Relaxed structures from a DFT study of these cases:
- N on Si's site with added H near the interface of SiO2 on Si(001)
- N on Si's site near the interface of SiO2 on Si(001)

They can include metastable forms and reference structures, such as a clean host or a free molecule. Learned potentials proposed many of the starting structures, and made any amorphous part.

A periodic cell (H7NO86Si165), relaxed in r2SCAN:
259
Lattice="12.1738 0 0 0 12.1738 0 -0.3008 0.1299 29.8115" pbc="T T T"
O 0.957 8.337 0.018
O 5.964 6.085 0.111
Si 9.35 11.276 0.1
O 3.804 1.402 0.218
Si 2.453 8.961 0.416
Si 2.252 0.94 0.55
O 10.411 10.123 0.488
Si 4.471 5.571 0.642
Si 7.107 10.58 0.633
Si 5.286 1.933 0.703
Si 7.451 6.629 0.687
Si 11.714 7.701 0.652
Si 11.9 3.929 0.75
Si 9.552 3.305 0.913
O 9.849 0.338 1.003
Si 2.313 10.996 1.693
Si 3.509 7.352 1.84
Si 6.104 0.09 1.937
Si 7.195 8.604 1.947
Si 10.894 9.461 1.935
Si 1.104 2.447 1.964
Si 12.086 5.888 2.003
Si 4.81 3.749 2.073
Si 8.402 4.981 2.057
Si 9.646 1.408 2.23
Si 0.504 10.433 3.183
Si 4.163 11.57 3.163
Si 2.91 3.151 3.327
Si 1.754 6.653 3.278
Si 5.316 8.016 3.261
Si 6.627 4.293 3.427
Si 10.236 5.567 3.412
Si 9.03 9.11 3.351
Si 7.791 0.698 3.453
Si 11.566 1.792 3.464
Si 3.53 1.231 4.581
Si 1.111 8.56 4.563
Si 4.736 9.81 4.648
Si 10.86 3.687 4.72
Si 2.352 4.925 4.739
Si 5.975 6.181 4.67
Si 8.427 10.975 4.7
Si 12.111 12.125 4.745
Si 7.186 2.49 4.809
Si 9.637 7.356 4.783
Si 1.765 0.623 6.044
Si 5.311 1.844 6.044
Si 11.51 7.978 6.043
Si 2.914 9.163 5.997
Si 6.574 10.371 6.037
Si 9.043 3.083 6.107
Si 0.513 4.31 6.07
Si 4.181 5.528 6.072
Si 7.785 6.74 6.086
Si 10.249 11.576 6.079
Si 9.661 1.252 7.441
Si 1.134 2.465 7.407
Si 4.745 3.671 7.427
Si 12.089 6.137 7.415
Si 3.543 7.356 7.407
Si 7.182 8.559 7.439
Si 10.866 9.765 7.441
Si 2.338 10.975 7.404
Si 5.959 12.2 7.397
Si 8.401 4.908 7.451
Si 7.794 0.647 8.746
Si 11.492 1.888 8.797
Si 2.934 3.068 8.813
Si 6.56 4.283 8.803
Si 10.259 5.513 8.771
Si 1.736 6.722 8.786
Si 5.361 7.937 8.801
Si 9.03 9.142 8.789
Si 0.517 10.397 8.786
Si 4.148 11.581 8.777
Si -0.084 0.061 10.146
Si 7.197 2.455 10.138
Si 9.632 7.296 10.143
Si 1.099 8.548 10.124
Si 4.755 9.772 10.138
Si 8.413 11.003 10.099
Si 3.532 1.217 10.173
Si 10.905 3.725 10.182
Si 2.343 4.9 10.176
Si 5.923 6.097 10.196
Si 5.374 1.849 11.509
Si 9.037 3.083 11.476
Si 7.805 6.66 11.498
Si 11.465 7.892 11.486
Si 2.932 9.127 11.473
Si 6.594 10.399 11.46
Si 10.231 11.642 11.452
Si 1.704 0.62 11.578
Si 0.56 4.356 11.598
Si 4.096 5.519 11.629
Si 7.186 8.538 12.747
Si 10.785 9.764 12.719
Si 9.661 1.286 12.846
Si 1.164 2.487 12.945
Si 4.761 3.635 12.926
Si 8.423 4.84 12.904
Si 2.272 10.874 12.87
Si 6.017 12.21 12.864
Si 0.086 6.232 12.987
Si 3.459 7.406 12.985
Si 10.356 5.484 14.108
Si 5.413 7.981 14.143
Si 8.962 9.183 14.081
Si 4.15 11.52 14.128
Si 7.859 0.709 14.238
Si 11.475 1.867 14.248
Si 0.391 10.118 14.16
Si 6.576 4.223 14.308
Si 2.977 3.067 14.38
Si 1.741 7.246 14.676
N 0.527 8.625 15.149
Si 9.672 7.344 15.328
Si -0.138 12.065 15.432
Si 5.981 6.175 15.509
Si 4.868 9.787 15.533
Si 8.423 10.999 15.506
Si 3.6 1.042 15.648
Si 10.913 3.738 15.623
Si 2.437 5.059 15.677
Si 7.168 2.394 15.79
Si 11.479 8.308 16.376
Si 2.948 8.768 16.435
Si 7.949 6.625 16.667
Si 1.788 12.077 16.721
Si 6.475 10.924 16.824
Si 10.381 11.181 16.801
Si 8.909 3.604 16.904
Si 0.734 4.072 16.943
Si 5.555 1.027 17.02
O 2.111 10.34 17.039
Si 4.339 5.502 17.05
O 11.011 9.683 17.128
O 8.289 5.103 17.17
O 1.102 2.601 17.587
O -0.09 7.368 17.568
H 4.867 4.255 17.683
O 7.871 7.673 17.919
O 3.098 8.274 18.026
H 1.927 10.195 17.984
H 10.169 11.875 18.098
O 6.882 10.184 18.246
O 1.53 0.225 18.32
O 0.623 4.97 18.299
O 9.347 3.239 18.443
Si 11.945 6.259 18.741
Si 4.189 7.225 18.663
Si 1.603 1.761 18.881
Si 7.034 8.686 18.851
O 10.419 5.736 18.957
O 5.54 8.08 18.974
Si 4.615 1.312 19.205
O 3.161 2.081 19.191
Si 9.764 4.363 19.551
O 4.375 11.986 19.836
O 0.442 6.812 20.08
O 0.695 1.922 20.207
O 5.544 2.177 20.215
O 3.726 6.75 20.167
O 7.837 8.814 20.25
O 10.888 3.627 20.429
O 8.491 4.791 20.423
H 2.15 11.039 20.61
O 6.122 5.794 20.764
O 10.508 1.01 20.988
O 7.922 1.436 21.017
Si 11.521 2.282 21.037
O 8.774 11.15 21.122
Si 3.483 11.406 21.087
H 2.473 8.235 21.294
Si 4.753 6.393 21.389
Si 6.526 2.076 21.496
Si 7.324 5 21.496
Si 9.094 0.486 21.59
Si 0.555 7.171 21.641
Si 8.118 9.734 21.555
O 4.165 10.092 21.73
O 1.714 8.271 21.883
O 6.791 3.571 22.048
O 11.311 7.796 22.069
O 3.365 0.388 22.212
O 5.104 7.73 22.219
O 4.088 5.244 22.297
O 6.697 9.921 22.296
O 0.819 5.826 22.519
O 11.798 2.668 22.59
O 9.128 9.06 22.603
Si 5.246 9.291 22.615
O 5.858 1.168 22.67
O 7.784 5.885 22.776
O 9.953 4.574 23.141
O 9.069 0.601 23.206
Si 4.33 1.184 23.233
O 3.846 2.72 23.206
Si 10.371 8.291 23.266
Si 3.894 4.278 23.575
Si 11.035 3.53 23.741
Si 8.975 5.659 23.852
Si 1.082 5.42 24.063
O 9.783 7.032 24.109
O 2.478 4.651 24.233
O 5.007 9.452 24.214
O 11.258 9.207 24.267
O 11.312 0.229 24.45
Si 9.877 0.962 24.553
O -0.055 4.382 24.578
O 4.245 0.476 24.694
O 10.181 2.542 24.69
O 5.061 4.526 24.675
O 1.086 6.751 24.965
O 1.702 11.997 24.98
O 4.796 7.069 25.134
O 8.418 5.109 25.259
Si 5.439 8.515 25.471
O 7.065 8.504 25.628
Si 0.223 12.175 25.615
Si 3.091 0.116 25.776
O 9.067 0.487 25.852
Si 4.957 5.633 25.855
Si 11.171 9.413 25.879
O 9.583 9.438 26.152
O -0.254 10.788 26.34
Si 1.117 7.407 26.442
O 2.269 8.545 26.476
O 0.314 1.345 26.558
Si 8.059 9.292 26.648
O 2.909 1.408 26.744
Si 7.767 5.105 26.734
O 6.3 5.78 26.726
O 11.871 8.168 26.659
O 3.329 11.019 26.74
O 3.7 5.239 26.769
O 7.455 10.791 26.794
O 4.82 8.977 26.898
O 7.461 3.593 27.198
Si 8.288 12.133 27.154
Si 3.322 9.489 27.26
Si 1.553 1.946 27.463
O 1.393 6.217 27.524
O 1.747 3.566 27.612
O 7.283 1.075 27.728
O 8.738 5.928 27.742
Si 2.479 5.022 27.795
O 8.133 8.513 28.062
O 9.319 11.755 28.344
Si 7.283 2.542 28.405
Si 8.722 7.182 28.804
O 2.998 9.385 28.844
O 1.259 1.231 28.889
O 5.887 2.613 29.241
H -0.173 4.297 29.152
H 6.008 10.492 29.208
O 3.14 5.195 29.268
O 10.251 7.454 29.336
O 8.553 2.82 29.359

A periodic cell (H7NO86Si165), relaxed in r2SCAN:
259
Lattice="12.1738 0 0 0 12.1738 0 -0.3008 0.1299 29.8115" pbc="T T T"
O 0.96 8.335 0.018
O 5.963 6.085 0.108
Si 9.352 11.274 0.1
O 3.803 1.399 0.218
Si 2.455 8.958 0.423
O 10.412 10.121 0.489
Si 2.252 0.937 0.55
Si 4.472 5.569 0.644
Si 7.108 10.579 0.631
Si 5.285 1.927 0.705
Si 11.9 3.928 0.75
Si 7.451 6.629 0.684
Si 11.717 7.7 0.654
Si 9.552 3.303 0.913
O 9.849 0.338 1.001
Si 2.312 10.994 1.695
Si 3.509 7.348 1.844
Si 6.103 0.086 1.937
Si 7.195 8.602 1.946
Si 10.895 9.459 1.936
Si 1.103 2.445 1.963
Si 12.087 5.886 2.004
Si 4.811 3.746 2.072
Si 8.401 4.98 2.054
Si 9.645 1.406 2.23
Si 0.503 10.431 3.184
Si 4.162 11.568 3.164
Si 2.91 3.149 3.326
Si 1.753 6.65 3.28
Si 5.316 8.014 3.262
Si 6.627 4.292 3.425
Si 10.235 5.565 3.411
Si 9.03 9.108 3.35
Si 7.791 0.695 3.452
Si 11.565 1.791 3.464
Si 3.528 1.23 4.58
Si 1.109 8.558 4.563
Si 4.734 9.808 4.648
Si 10.858 3.685 4.719
Si 2.351 4.921 4.739
Si 5.974 6.179 4.67
Si 8.425 10.972 4.699
Si 12.109 12.124 4.746
Si 7.185 2.488 4.808
Si 9.635 7.354 4.783
Si 1.763 0.622 6.044
Si 5.308 1.843 6.043
Si 11.508 7.976 6.043
Si 2.912 9.161 5.998
Si 6.571 10.37 6.036
Si 9.041 3.08 6.106
Si 0.512 4.307 6.069
Si 4.18 5.525 6.072
Si 7.783 6.738 6.086
Si 10.247 11.574 6.079
Si 9.658 1.25 7.44
Si 1.131 2.463 7.408
Si 4.742 3.669 7.427
Si 12.087 6.134 7.414
Si 3.541 7.353 7.407
Si 7.178 8.557 7.437
Si 10.864 9.764 7.44
Si 2.336 10.974 7.404
Si 5.955 12.2 7.396
Si 8.397 4.905 7.45
Si 7.789 0.648 8.744
Si 11.489 1.883 8.798
Si 2.93 3.066 8.814
Si 6.556 4.281 8.804
Si 10.257 5.509 8.766
Si 1.733 6.72 8.785
Si 5.358 7.936 8.801
Si 9.025 9.142 8.785
Si 0.514 10.397 8.786
Si 4.144 11.582 8.777
Si 7.192 2.453 10.14
Si 9.625 7.292 10.133
Si 1.097 8.547 10.121
Si 4.752 9.772 10.136
Si 8.41 11.004 10.095
Si -0.085 0.058 10.152
Si 3.526 1.216 10.175
Si 10.899 3.721 10.18
Si 2.339 4.898 10.177
Si 5.917 6.095 10.196
Si 5.368 1.847 11.511
Si 9.033 3.08 11.477
Si 7.803 6.656 11.493
Si 11.454 7.895 11.474
Si 2.926 9.134 11.472
Si 6.592 10.402 11.454
Si 10.225 11.642 11.451
Si 1.704 0.616 11.587
Si 0.554 4.344 11.593
Si 4.09 5.517 11.633
Si 7.185 8.537 12.735
Si 10.777 9.761 12.713
Si 9.661 1.286 12.849
Si 4.748 3.631 12.931
Si 8.415 4.837 12.905
Si 2.273 10.872 12.883
Si 6.01 12.207 12.863
Si 1.158 2.484 12.954
Si 0.06 6.224 12.964
Si 3.45 7.412 12.981
Si 10.344 5.48 14.114
Si 5.415 7.986 14.129
Si 8.955 9.182 14.078
Si 4.157 11.519 14.144
Si 7.854 0.71 14.232
Si 0.373 10.125 14.156
Si 11.473 1.853 14.26
Si 6.567 4.214 14.31
Si 2.974 3.052 14.392
Si 1.685 7.232 14.625
N 0.496 8.604 15.116
Si 9.661 7.343 15.332
Si 5.984 6.183 15.489
Si 4.908 9.778 15.54
Si 8.432 11.006 15.498
Si -0.117 12.066 15.452
Si 10.909 3.733 15.626
Si 3.569 1.02 15.674
Si 2.393 5.073 15.656
Si 7.166 2.39 15.793
Si 2.87 8.931 16.345
Si 11.472 8.306 16.37
Si 7.939 6.62 16.669
Si 6.494 10.939 16.818
Si 10.388 11.185 16.793
Si 1.807 11.94 16.753
Si 8.906 3.603 16.904
O 2.122 10.318 16.866
Si 5.548 1.023 17.012
Si 0.726 4.065 16.957
Si 4.296 5.575 16.998
O 10.99 9.675 17.116
O 8.281 5.101 17.176
O 1.107 2.6 17.594
O -0.085 7.368 17.561
H 4.793 4.373 17.736
O 7.828 7.653 17.933
H 10.156 11.866 18.094
O 3.022 8.329 18.152
O 6.902 10.197 18.245
O 1.54 0.192 18.327
O 0.629 4.975 18.308
O 9.352 3.242 18.443
Si 11.951 6.267 18.74
Si 4.222 7.213 18.699
H 2.668 8.997 18.762
Si 1.609 1.725 18.864
Si 7.036 8.706 18.854
O 10.428 5.744 18.968
O 5.513 8.142 18.996
Si 4.623 1.297 19.203
O 3.167 2.056 19.19
Si 9.779 4.361 19.55
O 4.401 11.973 19.858
O 0.462 6.842 20.068
O 0.706 1.904 20.197
O 5.546 2.17 20.216
O 3.745 6.72 20.18
O 7.837 8.818 20.253
O 10.905 3.622 20.42
O 8.509 4.787 20.431
H 2.157 11.045 20.604
O 6.146 5.806 20.765
O 10.515 1.008 20.988
O 7.929 1.436 21.017
Si 11.538 2.274 21.025
O 8.777 11.151 21.14
Si 3.486 11.406 21.094
Si 4.775 6.373 21.407
Si 6.531 2.072 21.493
Si 7.341 4.993 21.499
Si 9.103 0.491 21.595
Si 0.542 7.204 21.632
Si 8.116 9.736 21.562
H 2.523 8.304 21.661
O 4.14 10.066 21.736
O 1.597 8.4 21.889
O 6.792 3.569 22.042
O 11.266 7.755 22.05
O 3.379 0.373 22.233
O 5.081 7.723 22.234
O 4.12 5.217 22.303
O 6.685 9.921 22.288
O 0.89 5.872 22.501
O 11.814 2.67 22.578
O 9.11 9.052 22.617
Si 5.242 9.288 22.622
O 5.871 1.165 22.674
O 7.784 5.877 22.785
O 9.953 4.568 23.137
O 9.08 0.617 23.211
Si 4.348 1.172 23.248
O 3.855 2.705 23.23
Si 10.357 8.275 23.265
Si 3.912 4.263 23.59
Si 11.052 3.533 23.726
Si 8.977 5.647 23.859
Si 1.11 5.439 24.047
O 9.777 7.023 24.121
O 2.495 4.656 24.23
O 5.006 9.449 24.22
O 11.264 9.189 24.25
O 11.329 0.227 24.441
O -0.04 4.41 24.542
Si 9.899 0.969 24.554
O 4.268 0.464 24.708
O 10.216 2.547 24.694
O 5.077 4.52 24.689
O 1.114 6.763 24.958
O 1.722 11.99 24.981
O 4.801 7.066 25.136
O 8.422 5.093 25.264
Si 5.444 8.511 25.477
O 7.07 8.505 25.623
Si 0.238 12.168 25.607
Si 3.106 12.284 25.785
O 9.09 0.496 25.856
Si 4.965 5.632 25.864
Si 11.18 9.404 25.863
O 9.591 9.434 26.136
O -0.242 10.777 26.322
Si 1.127 7.407 26.441
O 2.277 8.547 26.485
O 0.326 1.336 26.553
O 11.877 8.161 26.647
Si 8.07 9.292 26.64
O 2.919 1.406 26.747
Si 7.772 5.102 26.741
O 6.309 5.788 26.731
O 3.708 5.235 26.774
O 7.471 10.793 26.78
O 3.339 11.017 26.754
O 4.828 8.973 26.904
Si 8.302 12.135 27.15
O 7.455 3.593 27.203
Si 3.331 9.487 27.272
Si 1.56 1.941 27.463
O 1.397 6.211 27.517
O 1.752 3.562 27.609
O 7.291 1.073 27.722
O 8.746 5.925 27.743
Si 2.482 5.018 27.796
O 8.144 8.513 28.053
O 9.326 11.752 28.344
Si 7.284 2.537 28.407
Si 8.726 7.182 28.803
O 1.261 1.226 28.887
O 3.008 9.38 28.854
O 5.887 2.602 29.241
H -0.173 4.296 29.151
H 6.012 10.491 29.204
O 3.138 5.193 29.27
O 10.254 7.455 29.335
O 8.555 2.817 29.358

A periodic cell (H7NO86Si165), relaxed in HSE06:
259
Lattice="12.1738 0 0 0 12.1738 0 -0.3008 0.1299 29.8115" pbc="T T T"
O 0.959 8.345 0.041
O 5.978 6.102 0.137
Si 9.365 11.283 0.135
O 3.812 1.402 0.256
Si 2.454 8.969 0.423
O 10.425 10.134 0.517
Si 2.261 0.942 0.573
Si 5.293 1.938 0.721
Si 4.488 5.577 0.651
Si 7.464 6.64 0.704
Si 11.716 7.702 0.662
Si 7.125 10.592 0.661
Si 11.902 3.934 0.771
Si 9.557 3.315 0.934
O 9.867 0.349 1.026
Si 2.323 11.001 1.707
Si 3.518 7.362 1.839
Si 6.115 0.1 1.952
Si 1.111 2.458 1.977
Si 12.095 5.895 2.015
Si 7.21 8.616 1.961
Si 10.907 9.459 1.952
Si 4.824 3.761 2.082
Si 8.413 4.995 2.072
Si 9.656 1.421 2.245
Si 0.517 10.439 3.188
Si 4.173 11.582 3.166
Si 2.92 3.171 3.327
Si 1.765 6.667 3.277
Si 5.326 8.033 3.256
Si 6.639 4.308 3.433
Si 10.245 5.582 3.419
Si 9.041 9.122 3.363
Si 7.802 0.712 3.46
Si 11.576 1.809 3.473
Si 3.544 1.251 4.569
Si 1.127 8.573 4.561
Si 4.751 9.827 4.643
Si 10.865 3.705 4.721
Si 2.363 4.944 4.737
Si 5.993 6.205 4.659
Si 8.44 10.992 4.699
Si 12.121 12.135 4.739
Si 7.203 2.507 4.81
Si 9.65 7.37 4.789
Si 1.778 0.644 6.018
Si 5.327 1.86 6.029
Si 4.201 5.558 6.048
Si 11.524 8.001 6.036
Si 2.931 9.181 5.985
Si 6.588 10.388 6.029
Si 9.05 3.106 6.113
Si 0.518 4.335 6.059
Si 7.798 6.758 6.083
Si 10.259 11.603 6.071
Si 5.98 0.047 7.383
Si 9.677 1.277 7.437
Si 1.144 2.484 7.374
Si 4.779 3.705 7.384
Si 12.096 6.162 7.403
Si 3.564 7.378 7.388
Si 7.191 8.577 7.427
Si 10.871 9.792 7.42
Si 2.358 11.003 7.372
Si 8.41 4.933 7.456
Si 7.813 0.663 8.738
Si 2.965 3.1 8.729
Si 0.524 10.451 8.735
Si 4.166 11.599 8.747
Si 11.511 1.929 8.783
Si 6.565 4.308 8.801
Si 10.27 5.549 8.769
Si 1.749 6.753 8.751
Si 5.377 7.948 8.79
Si 9.034 9.175 8.768
Si 1.101 8.603 10.048
Si -0.069 0.099 10.117
Si 3.581 1.28 10.084
Si 7.241 2.484 10.118
Si 2.381 4.911 10.097
Si 9.607 7.333 10.126
Si 4.771 9.786 10.109
Si 8.418 11.017 10.098
Si 10.946 3.774 10.179
Si 5.92 6.115 10.207
Si 5.412 1.859 11.45
Si 11.455 7.989 11.404
Si 2.915 9.17 11.407
Si 10.245 11.669 11.429
Si 1.759 0.73 11.463
Si 9.083 3.122 11.459
Si 7.801 6.683 11.508
Si 6.592 10.393 11.456
Si 0.644 4.405 11.563
Si 4.064 5.515 11.616
Si 10.783 9.805 12.721
Si 2.318 11.007 12.711
Si 9.695 1.319 12.818
Si 0.194 6.373 12.845
Si 7.061 8.505 12.777
Si 6.016 12.222 12.827
Si 1.236 2.533 12.915
Si 4.833 3.628 12.879
Si 8.538 4.891 12.898
Si 3.173 7.37 12.905
N 1.545 7.21 13.702
Si 0.482 10.371 14.013
Si 10.512 5.567 14.123
Si 8.922 9.177 14.052
Si 4.165 11.47 14.083
Si 7.867 0.719 14.172
Si 11.525 1.931 14.191
Si 5.197 7.872 14.153
Si 3.137 2.854 14.337
Si 6.654 4.211 14.268
H 2.393 5.758 15.143
Si 1.175 8.358 15.061
Si 9.69 7.379 15.328
Si 8.412 11.017 15.433
Si -0.077 12.183 15.4
Si 5.974 6.111 15.483
Si 4.829 9.734 15.508
Si 3.622 0.918 15.648
Si 10.978 3.756 15.595
Si 7.189 2.368 15.747
Si 2.744 4.53 15.893
Si 7.953 6.595 16.61
Si 11.423 8.285 16.569
Si 2.859 9.096 16.573
Si 10.385 11.284 16.672
Si 6.478 10.894 16.759
Si 1.789 12.041 16.803
Si 8.934 3.575 16.852
Si 5.571 0.992 16.995
Si 0.75 4.07 16.977
O 11.039 9.813 16.963
O 8.322 5.076 17.091
O 2.107 10.459 17.066
Si 4.548 5.334 17.172
O 0.641 5.43 17.843
H 5.286 4.263 17.897
O 7.858 7.619 17.877
O 3.085 8.14 17.901
O 0.865 2.846 18.038
H 10.152 11.976 17.966
O 11.6 7.66 18.06
O 6.906 10.139 18.162
O 1.452 0.361 18.324
O 9.286 3.134 18.389
Si 4.198 7.178 18.605
Si 11.84 6.264 18.803
Si 7.028 8.653 18.791
O 5.527 8.07 18.898
Si 1.576 1.801 19.033
O 10.44 5.487 18.984
Si 4.6 1.28 19.195
O 3.17 2.1 19.196
Si 9.736 4.158 19.571
O 4.323 11.965 19.816
O 3.749 6.713 20.119
O 5.591 2.09 20.19
O 0.428 6.467 20.184
O 7.814 8.788 20.195
O 0.778 1.799 20.441
O 10.834 3.382 20.433
O 8.471 4.634 20.435
H 2.122 10.986 20.627
O 6.122 5.74 20.777
O 10.551 0.85 21.123
O 7.968 1.421 21.076
H 2.437 8.011 21.144
O 8.711 11.111 21.126
Si 3.457 11.365 21.078
Si 11.54 2.138 21.154
Si 4.74 6.345 21.369
Si 6.533 2.012 21.501
Si 7.311 4.917 21.5
Si 8.102 9.669 21.522
Si 9.086 0.408 21.652
Si 0.55 7.018 21.682
O 4.188 10.073 21.713
O 1.751 8.085 21.811
O 6.739 3.511 22.061
O 11.341 7.73 22.077
O 3.358 0.344 22.212
O 5.067 7.679 22.207
O 4.05 5.208 22.278
O 6.704 9.809 22.302
O 9.159 9.001 22.521
O 0.768 5.723 22.627
Si 5.23 9.236 22.602
O 5.852 1.097 22.659
O 11.777 2.62 22.68
O 7.797 5.803 22.765
Si 4.325 1.141 23.223
O 3.874 2.684 23.184
O 9.989 4.56 23.193
Si 10.375 8.25 23.24
O 9.026 0.506 23.268
Si 3.887 4.239 23.561
Si 11.019 3.487 23.817
Si 8.974 5.63 23.86
O 9.752 7.02 24.094
Si 1.075 5.323 24.151
O 4.994 9.408 24.201
O 2.474 4.558 24.252
O 11.236 9.174 24.256
O 11.288 0.227 24.491
Si 9.839 0.924 24.592
O 4.226 0.461 24.695
O 10.106 2.51 24.719
O -0.059 4.293 24.688
O 5.049 4.52 24.658
O 1.111 6.665 25.032
O 1.682 11.999 24.986
O 4.799 7.05 25.163
O 8.417 5.104 25.275
Si 5.428 8.504 25.476
O 7.05 8.508 25.646
Si 0.21 12.156 25.637
Si 3.073 12.281 25.776
O 9.047 0.462 25.899
Si 4.948 5.604 25.855
Si 11.162 9.381 25.867
O 9.577 9.421 26.153
O -0.255 10.75 26.329
Si 1.113 7.373 26.479
O 2.251 8.522 26.507
O 0.309 1.311 26.599
O 11.863 8.135 26.646
Si 7.764 5.08 26.746
O 6.288 5.727 26.732
Si 8.058 9.279 26.661
O 3.296 11.007 26.736
O 2.901 1.394 26.752
O 3.689 5.21 26.767
O 7.455 10.771 26.844
O 4.798 8.983 26.891
O 7.478 3.565 27.209
Si 8.28 12.115 27.201
Si 3.304 9.484 27.264
Si 1.554 1.929 27.482
O 1.751 3.549 27.64
O 1.401 6.204 27.58
O 7.283 1.058 27.782
Si 2.489 5.003 27.816
O 8.723 5.905 27.764
O 8.143 8.489 28.065
Si 7.289 2.536 28.43
O 9.324 11.75 28.38
Si 8.729 7.167 28.813
O 1.275 1.225 28.914
O 2.993 9.396 28.852
H -0.176 4.301 29.172
H 6.032 10.505 29.234
O 5.892 2.616 29.261
O 3.174 5.183 29.275
O 8.549 2.835 29.387
O 10.253 7.444 29.352
